Relaxed structures from a DFT study of Ag at the Σ9 (114)[1-10] symmetric tilt grain boundary in fcc Cu

They can include metastable forms and reference structures, such as a clean host or a free molecule. Learned potentials proposed many of the starting structures, and made any amorphous part.

A periodic cell (AgCu215), relaxed in r2SCAN with the first 32 atoms held:
216
Lattice="10.1135 0 0 5.0567 10.727 0 0 0 22.9923" pbc="T T T"
Cu 5.689 7.987 0.037
Cu 8.217 7.987 0.037
Cu 10.745 7.987 0.037
Cu 13.273 7.987 0.037
Cu 3.16 4.641 0.603
Cu 5.689 4.641 0.603
Cu 8.217 4.641 0.603
Cu 10.745 4.641 0.603
Cu 0.632 0.581 1.017
Cu 3.16 0.581 1.017
Cu 5.689 0.581 1.017
Cu 8.217 0.581 1.017
Cu 4.425 6.601 1.585
Cu 6.953 6.601 1.585
Cu 9.481 6.601 1.585
Cu 12.009 6.601 1.585
Cu 0.632 1.237 21.408
Cu 3.16 1.237 21.408
Cu 5.689 1.237 21.408
Cu 8.217 1.237 21.408
Cu 4.425 5.945 21.976
Cu 6.953 5.945 21.976
Cu 9.481 5.945 21.976
Cu 12.009 5.945 21.976
Cu 6.953 10.004 22.389
Cu 9.481 10.004 22.389
Cu 12.009 10.004 22.389
Cu 14.538 10.004 22.389
Cu 1.896 2.623 22.955
Cu 4.425 2.623 22.955
Cu 6.953 2.623 22.955
Cu 9.481 2.623 22.955
Cu 4.424 9.213 2.012
Cu 6.953 9.214 2.01
Cu 9.482 9.213 2.012
Cu 12.009 9.213 2.014
Cu 3.163 2.746 2.138
Cu 5.693 2.745 2.137
Cu 8.216 2.745 2.137
Cu 10.746 2.746 2.138
Cu 3.161 5.035 3.026
Cu 5.692 5.034 3.019
Cu 8.217 5.034 3.019
Cu 10.748 5.035 3.026
Cu 1.897 0.839 3.158
Cu 4.427 0.838 3.158
Cu 6.954 0.839 3.161
Cu 9.481 0.838 3.159
Cu 5.69 7.472 3.568
Cu 8.215 7.472 3.568
Cu 10.745 7.471 3.574
Cu 13.273 7.471 3.574
Cu 1.898 3.255 4.206
Cu 4.435 3.256 4.204
Cu 6.955 3.261 4.214
Cu 9.475 3.256 4.204
Cu 5.692 9.766 4.3
Cu 8.218 9.766 4.3
Cu 10.747 9.768 4.304
Cu 13.276 9.767 4.304
Cu 4.438 5.74 5.028
Cu 6.956 5.734 5.032
Cu 9.475 5.74 5.028
Cu 12.013 5.736 5.045
Cu 3.166 1.41 5.248
Cu 10.747 1.41 5.248
Cu 5.693 1.415 5.254
Cu 8.22 1.415 5.254
Cu 6.957 8.045 5.738
Cu 4.438 8.059 5.732
Cu 9.475 8.059 5.732
Cu 12.013 8.058 5.738
Cu 3.19 3.937 6.199
Cu 10.724 3.938 6.199
Cu 5.699 3.952 6.238
Cu 8.216 3.951 6.238
Cu 6.958 10.349 6.448
Cu 9.486 10.362 6.452
Cu 12.014 10.365 6.454
Cu 14.542 10.361 6.452
Cu 3.213 6.375 7.142
Cu 10.703 6.375 7.143
Cu 5.708 6.325 7.18
Cu 8.209 6.325 7.18
Cu 1.902 2.075 7.275
Cu 4.43 2.104 7.286
Cu 6.959 2.105 7.284
Cu 9.488 2.103 7.286
Cu 5.694 8.609 7.915
Cu 8.228 8.609 7.915
Cu 10.756 8.636 7.918
Cu 13.28 8.636 7.918
Cu 4.483 4.523 8.345
Cu 6.96 4.521 8.346
Cu 9.436 4.522 8.345
Ag 12.016 4.561 8.361
Cu 0.638 0.307 8.471
Cu 3.168 0.307 8.471
Cu 5.694 0.329 8.476
Cu 8.225 0.329 8.476
Cu 3.199 2.562 9.392
Cu 5.704 2.606 9.376
Cu 8.213 2.605 9.376
Cu 10.718 2.562 9.392
Cu 4.428 6.862 9.494
Cu 6.961 6.867 9.493
Cu 9.493 6.862 9.494
Cu 12.017 6.95 9.539
Cu 6.961 9.465 9.907
Cu 9.492 9.469 9.912
Cu 12.018 9.491 9.921
Cu 14.544 9.47 9.911
Cu 5.705 4.766 10.508
Cu 8.216 4.766 10.508
Cu 3.208 4.735 10.567
Cu 10.714 4.734 10.568
Cu 0.64 0.68 10.908
Cu 3.164 0.68 10.908
Cu 5.693 0.7 10.903
Cu 8.224 0.7 10.903
Cu 5.697 8.112 11.478
Cu 8.223 8.113 11.478
Cu 10.75 8.119 11.489
Cu 13.284 8.119 11.489
Cu 1.902 2.699 11.561
Cu 4.435 2.696 11.575
Cu 6.959 2.712 11.563
Cu 9.483 2.696 11.575
Cu 4.442 6.099 12.12
Cu 6.961 6.092 12.111
Cu 9.48 6.099 12.12
Cu 12.018 6.093 12.107
Cu 6.957 10.14 12.542
Cu 9.488 10.146 12.54
Cu 14.54 10.146 12.54
Cu 12.014 10.151 12.539
Cu 3.166 4.12 13.094
Cu 5.695 4.125 13.089
Cu 8.224 4.125 13.089
Cu 10.753 4.12 13.095
Cu 3.164 1.506 13.538
Cu 5.694 1.51 13.538
Cu 8.22 1.51 13.537
Cu 10.75 1.506 13.538
Cu 4.433 7.982 13.665
Cu 6.96 7.976 13.661
Cu 9.486 7.982 13.665
Cu 12.017 7.98 13.661
Cu 4.431 5.689 14.536
Cu 6.96 5.688 14.533
Cu 9.489 5.689 14.536
Cu 12.017 5.69 14.532
Cu 5.694 9.888 14.678
Cu 8.221 9.888 14.678
Cu 10.751 9.889 14.677
Cu 13.278 9.889 14.677
Cu 1.902 3.257 15.087
Cu 4.431 3.257 15.085
Cu 6.959 3.258 15.083
Cu 9.487 3.258 15.085
Cu 5.695 7.461 15.736
Cu 8.222 7.461 15.736
Cu 10.752 7.461 15.735
Cu 13.279 7.461 15.735
Cu 1.899 0.964 15.819
Cu 4.427 0.964 15.818
Cu 6.956 0.965 15.818
Cu 9.484 0.964 15.818
Cu 3.166 4.99 16.549
Cu 5.695 4.99 16.55
Cu 8.222 4.99 16.55
Cu 10.751 4.99 16.549
Cu 4.427 9.315 16.758
Cu 6.956 9.315 16.759
Cu 9.484 9.315 16.758
Cu 12.012 9.315 16.759
Cu 3.163 2.68 17.254
Cu 5.692 2.68 17.254
Cu 8.22 2.68 17.253
Cu 10.748 2.68 17.254
Cu 4.428 6.767 17.754
Cu 6.956 6.767 17.755
Cu 9.485 6.767 17.754
Cu 12.013 6.767 17.754
Cu 0.632 0.369 17.957
Cu 3.161 0.369 17.957
Cu 5.689 0.369 17.957
Cu 8.217 0.369 17.957
Cu 4.427 4.396 18.693
Cu 6.956 4.395 18.694
Cu 9.484 4.396 18.693
Cu 12.012 4.395 18.693
Cu 5.689 8.62 18.776
Cu 8.217 8.62 18.776
Cu 10.745 8.621 18.776
Cu 13.274 8.621 18.776
Cu 1.896 2.103 19.421
Cu 4.424 2.102 19.42
Cu 6.953 2.102 19.42
Cu 9.481 2.103 19.42
Cu 3.161 6.195 19.839
Cu 5.689 6.195 19.839
Cu 8.218 6.195 19.839
Cu 10.746 6.195 19.838
Cu 6.952 10.396 19.969
Cu 9.48 10.396 19.97
Cu 12.009 10.396 19.969
Cu 14.537 10.396 19.969
Cu 4.423 8.108 20.85
Cu 6.952 8.108 20.85
Cu 9.481 8.108 20.85
Cu 12.009 8.108 20.85
Cu 3.162 3.847 20.983
Cu 5.69 3.847 20.982
Cu 8.218 3.847 20.982
Cu 10.746 3.847 20.983

A periodic cell (AgCu215), relaxed in r2SCAN with the first 32 atoms held:
216
Lattice="10.1135 0 0 5.0567 10.727 0 0 0 22.9923" pbc="T T T"
Cu 5.689 7.987 0.037
Cu 8.217 7.987 0.037
Cu 10.745 7.987 0.037
Cu 13.273 7.987 0.037
Cu 3.16 4.641 0.603
Cu 5.689 4.641 0.603
Cu 8.217 4.641 0.603
Cu 10.745 4.641 0.603
Cu 0.632 0.581 1.017
Cu 3.16 0.581 1.017
Cu 5.689 0.581 1.017
Cu 8.217 0.581 1.017
Cu 4.425 6.601 1.585
Cu 6.953 6.601 1.585
Cu 9.481 6.601 1.585
Cu 12.009 6.601 1.585
Cu 0.632 1.237 21.408
Cu 3.16 1.237 21.408
Cu 5.689 1.237 21.408
Cu 8.217 1.237 21.408
Cu 4.425 5.945 21.976
Cu 6.953 5.945 21.976
Cu 9.481 5.945 21.976
Cu 12.009 5.945 21.976
Cu 6.953 10.004 22.389
Cu 9.481 10.004 22.389
Cu 12.009 10.004 22.389
Cu 14.538 10.004 22.389
Cu 1.896 2.623 22.955
Cu 4.425 2.623 22.955
Cu 6.953 2.623 22.955
Cu 9.481 2.623 22.955
Cu 4.425 9.211 2.009
Cu 6.954 9.211 2.009
Cu 9.482 9.211 2.009
Cu 12.01 9.211 2.009
Cu 3.16 2.747 2.143
Cu 5.691 2.747 2.141
Cu 8.22 2.747 2.143
Cu 10.747 2.748 2.144
Cu 3.16 5.035 3.023
Cu 5.691 5.034 3.021
Cu 8.221 5.035 3.024
Cu 10.747 5.036 3.026
Cu 1.897 0.836 3.156
Cu 4.427 0.837 3.154
Cu 6.953 0.837 3.154
Cu 9.482 0.836 3.156
Cu 5.689 7.468 3.568
Cu 8.218 7.469 3.57
Cu 10.745 7.472 3.572
Cu 13.273 7.469 3.57
Cu 1.897 3.264 4.222
Cu 4.426 3.264 4.215
Cu 6.955 3.264 4.215
Cu 9.485 3.264 4.222
Cu 5.691 9.761 4.294
Cu 8.223 9.763 4.294
Cu 10.748 9.766 4.301
Cu 13.272 9.763 4.295
Cu 4.429 5.735 5.033
Cu 6.956 5.735 5.033
Cu 9.485 5.74 5.04
Cu 12.013 5.74 5.04
Cu 3.169 1.412 5.237
Cu 5.692 1.415 5.241
Cu 8.216 1.412 5.237
Cu 10.749 1.408 5.242
Cu 4.428 8.046 5.73
Cu 6.957 8.046 5.73
Cu 9.487 8.056 5.737
Cu 12.012 8.056 5.737
Cu 3.169 3.96 6.237
Cu 5.693 3.953 6.236
Cu 8.218 3.96 6.237
Cu 10.75 3.961 6.246
Cu 6.971 10.355 6.428
Cu 14.53 10.355 6.428
Cu 9.49 10.368 6.45
Cu 12.01 10.368 6.45
Cu 3.173 6.342 7.173
Cu 5.694 6.329 7.171
Cu 8.216 6.343 7.173
Cu 10.751 6.35 7.178
Cu 1.913 2.105 7.254
Cu 4.433 2.103 7.269
Cu 6.958 2.103 7.269
Cu 9.477 2.105 7.254
Cu 5.698 8.619 7.889
Cu 8.236 8.634 7.897
Cu 10.754 8.64 7.914
Cu 13.272 8.633 7.897
Cu 4.436 4.532 8.321
Cu 6.955 4.532 8.32
Cu 9.476 4.561 8.314
Cu 12.029 4.561 8.314
Cu 0.639 0.317 8.396
Cu 3.165 0.334 8.477
Cu 5.696 0.336 8.481
Cu 8.227 0.333 8.477
Cu 3.165 2.63 9.343
Cu 5.695 2.624 9.349
Cu 8.225 2.629 9.343
Cu 10.751 2.695 9.279
Cu 4.436 6.882 9.463
Cu 6.957 6.883 9.464
Cu 9.486 6.906 9.464
Cu 12.02 6.905 9.464
Cu 6.984 9.441 9.877
Cu 14.525 9.439 9.876
Cu 9.495 9.49 9.922
Cu 12.014 9.489 9.921
Cu 10.754 4.841 10.445
Cu 3.177 4.824 10.452
Cu 5.697 4.802 10.464
Cu 8.217 4.824 10.451
Cu 3.225 0.741 10.915
Cu 5.695 0.739 10.912
Cu 8.165 0.74 10.915
Ag 0.638 0.75 10.895
Cu 4.437 2.781 11.527
Cu 6.954 2.781 11.527
Cu 1.931 2.857 11.508
Cu 9.459 2.857 11.509
Cu 5.696 8.101 11.464
Cu 8.227 8.08 11.462
Cu 10.753 8.076 11.459
Cu 13.279 8.08 11.461
Cu 4.438 6.074 12.111
Cu 6.957 6.074 12.111
Cu 9.488 6.063 12.115
Cu 12.021 6.063 12.115
Cu 9.5 10.127 12.523
Cu 12 10.127 12.523
Cu 7.003 10.101 12.551
Cu 14.497 10.1 12.551
Cu 3.178 4.129 13.115
Cu 5.696 4.125 13.104
Cu 8.213 4.13 13.115
Cu 10.752 4.122 13.114
Cu 3.163 1.518 13.502
Cu 5.693 1.516 13.51
Cu 8.223 1.518 13.502
Cu 10.75 1.533 13.556
Cu 9.489 7.969 13.648
Cu 12.017 7.969 13.648
Cu 4.432 7.959 13.657
Cu 6.96 7.959 13.657
Cu 4.435 5.688 14.546
Cu 6.957 5.689 14.547
Cu 9.488 5.692 14.544
Cu 12.018 5.692 14.544
Cu 5.694 9.886 14.662
Cu 8.23 9.884 14.674
Cu 10.75 9.885 14.668
Cu 13.27 9.884 14.674
Cu 1.907 3.257 15.094
Cu 4.434 3.253 15.091
Cu 6.957 3.253 15.091
Cu 9.484 3.257 15.094
Cu 5.695 7.465 15.737
Cu 8.224 7.465 15.734
Cu 10.752 7.467 15.731
Cu 13.279 7.465 15.734
Cu 1.902 0.961 15.809
Cu 4.429 0.962 15.809
Cu 6.955 0.962 15.809
Cu 9.482 0.961 15.809
Cu 3.167 4.989 16.556
Cu 5.694 4.988 16.559
Cu 8.222 4.989 16.556
Cu 10.751 4.99 16.554
Cu 4.427 9.319 16.753
Cu 6.956 9.319 16.753
Cu 9.485 9.318 16.758
Cu 12.011 9.318 16.758
Cu 3.164 2.678 17.255
Cu 5.692 2.678 17.256
Cu 8.219 2.678 17.256
Cu 10.749 2.678 17.254
Cu 4.427 6.769 17.755
Cu 6.957 6.769 17.754
Cu 9.485 6.769 17.753
Cu 12.012 6.769 17.753
Cu 0.632 0.37 17.954
Cu 3.161 0.37 17.955
Cu 5.689 0.37 17.956
Cu 8.217 0.37 17.955
Cu 4.427 4.395 18.698
Cu 6.956 4.395 18.697
Cu 9.484 4.395 18.696
Cu 12.012 4.395 18.696
Cu 5.689 8.623 18.773
Cu 8.217 8.622 18.774
Cu 10.746 8.622 18.776
Cu 13.275 8.622 18.774
Cu 1.896 2.102 19.421
Cu 4.424 2.102 19.422
Cu 6.953 2.102 19.422
Cu 9.481 2.102 19.421
Cu 3.161 6.196 19.838
Cu 5.69 6.196 19.838
Cu 8.218 6.196 19.838
Cu 10.746 6.196 19.839
Cu 6.952 10.396 19.968
Cu 9.48 10.396 19.969
Cu 12.009 10.396 19.969
Cu 14.537 10.396 19.968
Cu 4.424 8.109 20.849
Cu 6.952 8.109 20.849
Cu 9.48 8.109 20.85
Cu 12.009 8.109 20.85
Cu 3.162 3.847 20.983
Cu 5.69 3.847 20.984
Cu 8.219 3.847 20.983
Cu 10.747 3.847 20.983

A periodic cell (AgCu215), relaxed in r2SCAN with the first 32 atoms held:
216
Lattice="10.1135 0 0 5.0567 10.727 0 0 0 22.9923" pbc="T T T"
Cu 5.689 7.987 0.037
Cu 8.217 7.987 0.037
Cu 10.745 7.987 0.037
Cu 13.273 7.987 0.037
Cu 3.16 4.641 0.603
Cu 5.689 4.641 0.603
Cu 8.217 4.641 0.603
Cu 10.745 4.641 0.603
Cu 0.632 0.581 1.017
Cu 3.16 0.581 1.017
Cu 5.689 0.581 1.017
Cu 8.217 0.581 1.017
Cu 4.425 6.601 1.585
Cu 6.953 6.601 1.585
Cu 9.481 6.601 1.585
Cu 12.009 6.601 1.585
Cu 0.632 1.237 21.408
Cu 3.16 1.237 21.408
Cu 5.689 1.237 21.408
Cu 8.217 1.237 21.408
Cu 4.425 5.945 21.976
Cu 6.953 5.945 21.976
Cu 9.481 5.945 21.976
Cu 12.009 5.945 21.976
Cu 6.953 10.004 22.389
Cu 9.481 10.004 22.389
Cu 12.009 10.004 22.389
Cu 14.538 10.004 22.389
Cu 1.896 2.623 22.955
Cu 4.425 2.623 22.955
Cu 6.953 2.623 22.955
Cu 9.481 2.623 22.955
Cu 4.424 9.213 2.01
Cu 6.953 9.213 2.007
Cu 9.482 9.213 2.01
Cu 12.01 9.214 2.012
Cu 3.163 2.748 2.143
Cu 5.691 2.748 2.143
Cu 8.218 2.748 2.143
Cu 10.746 2.748 2.143
Cu 3.164 5.036 3.022
Cu 5.692 5.036 3.024
Cu 8.217 5.036 3.024
Cu 10.745 5.036 3.022
Cu 1.897 0.84 3.154
Cu 4.428 0.839 3.157
Cu 6.954 0.839 3.159
Cu 9.48 0.839 3.157
Cu 5.69 7.471 3.568
Cu 8.215 7.471 3.568
Cu 10.744 7.474 3.568
Cu 13.274 7.474 3.568
Cu 1.898 3.268 4.214
Cu 4.429 3.265 4.219
Cu 6.955 3.265 4.222
Cu 9.481 3.265 4.219
Cu 5.693 9.766 4.294
Cu 8.218 9.766 4.294
Cu 10.749 9.767 4.304
Cu 13.275 9.767 4.304
Cu 4.429 5.74 5.034
Cu 6.957 5.744 5.04
Cu 9.484 5.74 5.034
Cu 12.013 5.742 5.029
Cu 3.162 1.417 5.237
Cu 5.693 1.413 5.248
Cu 8.22 1.413 5.248
Cu 10.751 1.417 5.237
Cu 4.437 8.051 5.726
Cu 6.957 8.056 5.737
Cu 9.477 8.051 5.727
Cu 12.014 8.053 5.731
Cu 3.163 3.964 6.232
Cu 5.693 3.966 6.241
Cu 8.222 3.966 6.241
Cu 10.752 3.963 6.232
Cu 6.958 10.368 6.441
Cu 9.474 10.367 6.437
Cu 14.555 10.367 6.437
Cu 12.015 10.365 6.462
Cu 3.163 6.328 7.171
Cu 5.692 6.344 7.181
Cu 8.225 6.344 7.182
Cu 10.754 6.327 7.171
Cu 1.903 2.11 7.264
Cu 4.421 2.121 7.262
Cu 6.959 2.114 7.27
Cu 9.497 2.121 7.262
Cu 5.709 8.637 7.911
Cu 8.213 8.637 7.911
Cu 10.712 8.624 7.856
Cu 13.324 8.624 7.856
Cu 4.428 4.54 8.326
Cu 6.96 4.544 8.323
Cu 9.491 4.54 8.326
Cu 12.017 4.516 8.322
Cu 0.652 0.337 8.472
Cu 3.155 0.337 8.472
Cu 5.65 0.366 8.451
Cu 8.271 0.366 8.451
Cu 3.168 2.621 9.349
Cu 5.695 2.638 9.345
Cu 8.222 2.639 9.345
Cu 10.749 2.621 9.349
Cu 12.017 6.811 9.454
Cu 4.43 6.893 9.47
Cu 6.96 6.892 9.471
Cu 9.491 6.893 9.47
Cu 4.487 9.488 9.929
Cu 6.962 9.49 9.931
Cu 9.437 9.488 9.928
Ag 12.018 9.463 9.921
Cu 3.172 4.794 10.471
Cu 5.699 4.808 10.462
Cu 8.223 4.808 10.462
Cu 10.751 4.794 10.471
Cu 0.644 0.741 10.91
Cu 3.16 0.741 10.91
Cu 5.666 0.775 10.925
Cu 8.252 0.776 10.925
Cu 1.903 2.766 11.53
Cu 4.425 2.781 11.527
Cu 6.959 2.778 11.525
Cu 9.493 2.782 11.527
Cu 10.713 8.032 11.513
Cu 13.322 8.032 11.513
Cu 5.706 8.064 11.47
Cu 8.215 8.064 11.47
Cu 4.445 6.042 12.13
Cu 9.478 6.041 12.129
Cu 6.962 6.053 12.123
Cu 12.018 6.05 12.122
Cu 6.957 10.125 12.509
Cu 9.485 10.121 12.507
Cu 14.542 10.121 12.507
Cu 12.013 10.168 12.547
Cu 3.166 4.109 13.112
Cu 5.697 4.107 13.113
Cu 8.222 4.107 13.112
Cu 10.754 4.109 13.112
Cu 3.163 1.507 13.507
Cu 5.689 1.517 13.516
Cu 8.225 1.517 13.515
Cu 10.75 1.507 13.507
Cu 4.443 7.963 13.664
Cu 6.96 7.967 13.655
Cu 9.477 7.963 13.664
Cu 12.017 7.975 13.654
Cu 4.432 5.68 14.55
Cu 6.96 5.683 14.546
Cu 9.488 5.68 14.55
Cu 12.017 5.686 14.544
Cu 5.695 9.888 14.655
Cu 8.22 9.888 14.655
Cu 10.744 9.885 14.661
Cu 13.284 9.885 14.661
Cu 4.43 3.249 15.095
Cu 6.959 3.25 15.097
Cu 9.489 3.249 15.095
Cu 1.902 3.251 15.094
Cu 5.697 7.459 15.738
Cu 8.221 7.459 15.738
Cu 10.751 7.461 15.733
Cu 13.28 7.461 15.733
Cu 1.899 0.959 15.807
Cu 4.426 0.957 15.809
Cu 6.956 0.956 15.807
Cu 9.486 0.957 15.809
Cu 3.165 4.985 16.558
Cu 5.695 4.984 16.56
Cu 8.222 4.984 16.559
Cu 10.752 4.986 16.558
Cu 4.429 9.316 16.748
Cu 6.955 9.318 16.747
Cu 9.482 9.316 16.748
Cu 12.012 9.315 16.747
Cu 3.163 2.675 17.256
Cu 5.691 2.673 17.256
Cu 8.22 2.673 17.256
Cu 10.749 2.675 17.256
Cu 4.427 6.766 17.754
Cu 6.956 6.765 17.757
Cu 9.485 6.766 17.754
Cu 12.013 6.767 17.753
Cu 0.632 0.365 17.954
Cu 3.16 0.365 17.954
Cu 5.689 0.364 17.953
Cu 8.217 0.364 17.953
Cu 4.427 4.392 18.698
Cu 6.955 4.392 18.699
Cu 9.484 4.392 18.698
Cu 12.012 4.393 18.698
Cu 5.689 8.622 18.77
Cu 8.217 8.622 18.771
Cu 10.745 8.622 18.771
Cu 13.274 8.622 18.771
Cu 1.896 2.099 19.421
Cu 4.425 2.099 19.421
Cu 6.953 2.098 19.42
Cu 9.481 2.099 19.421
Cu 3.161 6.195 19.838
Cu 5.689 6.195 19.839
Cu 8.218 6.195 19.839
Cu 10.746 6.195 19.838
Cu 6.952 10.395 19.968
Cu 9.48 10.395 19.968
Cu 12.009 10.395 19.968
Cu 14.537 10.395 19.968
Cu 4.424 8.108 20.848
Cu 6.952 8.108 20.848
Cu 9.48 8.108 20.848
Cu 12.009 8.108 20.848
Cu 3.161 3.846 20.984
Cu 5.689 3.846 20.984
Cu 8.218 3.845 20.984
Cu 10.746 3.846 20.984

A slab (AgCu215), relaxed in r2SCAN with the first 32 atoms held:
216
Lattice="10.1135 0 0 5.0567 10.727 0 0 0 35.8" pbc="T T F"
Cu 0.633 1.252 16.306
Cu 3.161 1.252 16.306
Cu 5.69 1.252 16.306
Cu 8.218 1.252 16.306
Cu 4.426 5.955 16.878
Cu 6.954 5.955 16.878
Cu 9.482 5.955 16.878
Cu 12.01 5.955 16.878
Cu 6.954 10.02 17.302
Cu 9.482 10.02 17.302
Cu 12.01 10.02 17.302
Cu 14.539 10.02 17.302
Cu 1.897 2.639 17.849
Cu 4.426 2.639 17.849
Cu 6.954 2.639 17.849
Cu 9.482 2.639 17.849
Cu 5.69 8.003 17.95
Cu 8.218 8.003 17.95
Cu 10.746 8.003 17.95
Cu 13.274 8.003 17.95
Cu 3.161 4.656 18.496
Cu 5.69 4.656 18.496
Cu 8.218 4.656 18.496
Cu 10.746 4.656 18.496
Cu 0.633 0.592 18.92
Cu 3.161 0.592 18.92
Cu 5.69 0.592 18.92
Cu 8.218 0.592 18.92
Cu 4.426 6.616 19.492
Cu 6.954 6.616 19.492
Cu 9.482 6.616 19.492
Cu 12.01 6.616 19.492
Cu 5.682 8.277 6.5
Cu 8.21 8.277 6.5
Cu 10.738 8.277 6.501
Cu 13.267 8.277 6.5
Cu 9.474 6.105 6.95
Cu 4.418 6.105 6.95
Cu 6.946 6.105 6.95
Cu 12.003 6.105 6.95
Cu 6.946 10.294 7.476
Cu 9.474 10.294 7.476
Cu 12.003 10.294 7.476
Cu 14.531 10.294 7.476
Cu 3.153 4.06 7.904
Cu 5.681 4.06 7.904
Cu 8.209 4.06 7.904
Cu 10.738 4.061 7.904
Cu 4.417 8.009 8.541
Cu 6.946 8.009 8.541
Cu 9.474 8.009 8.541
Cu 12.002 8.009 8.541
Cu 3.153 1.515 8.58
Cu 5.681 1.515 8.58
Cu 8.209 1.515 8.58
Cu 10.738 1.515 8.58
Cu 4.416 5.664 9.337
Cu 6.944 5.664 9.337
Cu 9.473 5.664 9.337
Cu 12.001 5.664 9.337
Cu 5.683 9.897 9.589
Cu 8.211 9.897 9.589
Cu 10.74 9.897 9.589
Cu 13.268 9.897 9.589
Cu 1.889 3.264 9.946
Cu 4.417 3.264 9.946
Cu 6.946 3.264 9.946
Cu 9.474 3.264 9.946
Cu 5.682 7.437 10.585
Cu 8.21 7.437 10.585
Cu 10.739 7.437 10.585
Cu 13.267 7.437 10.585
Cu 1.893 0.964 10.775
Cu 4.422 0.964 10.775
Cu 6.95 0.964 10.775
Cu 9.478 0.964 10.775
Cu 3.155 5.005 11.399
Cu 5.683 5.005 11.399
Cu 8.211 5.005 11.399
Cu 10.74 5.005 11.399
Cu 4.422 9.294 11.661
Cu 6.951 9.294 11.661
Cu 9.479 9.294 11.661
Cu 12.007 9.294 11.661
Cu 3.16 2.7 12.144
Cu 5.689 2.7 12.143
Cu 8.217 2.7 12.144
Cu 10.745 2.7 12.144
Cu 4.423 6.779 12.631
Cu 6.951 6.779 12.631
Cu 9.48 6.779 12.631
Cu 12.008 6.779 12.632
Cu 0.634 0.368 12.876
Cu 3.162 0.368 12.876
Cu 5.69 0.368 12.876
Cu 8.219 0.368 12.876
Cu 4.426 4.416 13.568
Cu 6.954 4.416 13.568
Cu 9.482 4.416 13.567
Cu 12.011 4.416 13.568
Cu 5.69 8.623 13.688
Cu 8.219 8.623 13.688
Cu 10.747 8.623 13.688
Cu 13.275 8.623 13.688
Cu 1.899 2.12 14.314
Cu 4.428 2.12 14.314
Cu 6.956 2.12 14.314
Cu 9.484 2.12 14.314
Cu 3.162 6.211 14.731
Cu 5.69 6.211 14.731
Cu 8.219 6.211 14.731
Cu 10.747 6.211 14.731
Cu 6.956 10.402 14.882
Cu 9.485 10.402 14.882
Cu 12.013 10.402 14.882
Cu 14.541 10.402 14.882
Cu 4.426 8.119 15.766
Cu 6.954 8.118 15.766
Cu 9.482 8.118 15.766
Cu 12.011 8.118 15.766
Cu 3.161 3.863 15.871
Cu 5.689 3.863 15.871
Cu 8.217 3.863 15.871
Cu 10.746 3.863 15.871
Cu 4.425 9.228 19.928
Cu 6.953 9.229 19.929
Cu 9.481 9.228 19.928
Cu 12.01 9.228 19.928
Cu 3.161 2.755 20.032
Cu 5.69 2.755 20.032
Cu 8.218 2.755 20.032
Cu 10.746 2.755 20.031
Cu 3.163 5.039 20.915
Cu 5.692 5.039 20.915
Cu 8.22 5.039 20.915
Cu 10.748 5.039 20.914
Cu 1.897 0.849 21.069
Cu 4.426 0.849 21.069
Cu 6.955 0.849 21.069
Cu 9.483 0.849 21.069
Cu 5.692 7.485 21.483
Cu 8.22 7.485 21.483
Cu 10.748 7.484 21.482
Cu 13.277 7.485 21.483
Cu 1.897 3.259 22.108
Cu 4.425 3.258 22.108
Cu 6.955 3.258 22.108
Cu 9.483 3.259 22.108
Cu 5.69 9.783 22.236
Cu 8.217 9.782 22.234
Cu 10.746 9.781 22.231
Cu 13.276 9.782 22.234
Cu 4.425 5.73 22.92
Cu 6.955 5.73 22.92
Cu 9.483 5.729 22.92
Cu 12.01 5.729 22.92
Cu 3.155 1.418 23.173
Cu 5.687 1.418 23.171
Cu 8.218 1.419 23.173
Cu 10.744 1.42 23.173
Cu 9.482 8.063 23.65
Cu 12.008 8.063 23.649
Cu 4.424 8.065 23.651
Cu 6.953 8.065 23.651
Cu 3.155 3.925 24.136
Cu 5.686 3.925 24.134
Cu 8.217 3.925 24.137
Cu 10.743 3.926 24.137
Cu 6.944 10.373 24.409
Cu 9.475 10.371 24.4
Cu 12.004 10.371 24.4
Cu 14.535 10.373 24.409
Cu 3.155 6.323 25.018
Cu 5.685 6.324 25.015
Cu 8.215 6.323 25.018
Cu 10.742 6.325 25.021
Cu 1.884 2.071 25.231
Cu 4.415 2.073 25.219
Cu 6.949 2.073 25.219
Cu 9.48 2.071 25.231
Cu 5.681 8.627 25.843
Cu 8.215 8.627 25.837
Cu 10.738 8.631 25.843
Cu 13.261 8.627 25.837
Cu 4.418 4.53 26.202
Cu 6.947 4.53 26.202
Cu 9.477 4.531 26.21
Cu 12.002 4.531 26.21
Cu 0.623 0.292 26.494
Cu 3.149 0.297 26.47
Cu 5.68 0.303 26.463
Cu 8.211 0.297 26.47
Cu 4.418 6.875 27.202
Cu 6.944 6.875 27.202
Cu 9.473 6.888 27.21
Cu 12.002 6.888 27.21
Cu 5.681 2.649 27.26
Cu 10.737 2.65 27.289
Cu 3.15 2.65 27.268
Cu 8.211 2.651 27.268
Cu 6.97 9.368 27.878
Cu 9.482 9.42 27.891
Cu 11.993 9.42 27.891
Cu 14.504 9.368 27.878
Cu 5.681 4.945 28.314
Cu 3.159 4.956 28.313
Cu 8.203 4.956 28.313
Cu 10.738 4.96 28.319
Cu 3.225 0.754 28.852
Cu 5.681 0.752 28.853
Cu 8.136 0.754 28.852
Ag 0.624 0.667 29.107
Cu 4.425 2.944 29.302
Cu 6.937 2.944 29.302
Cu 1.913 3.001 29.316
Cu 9.449 3.001 29.316
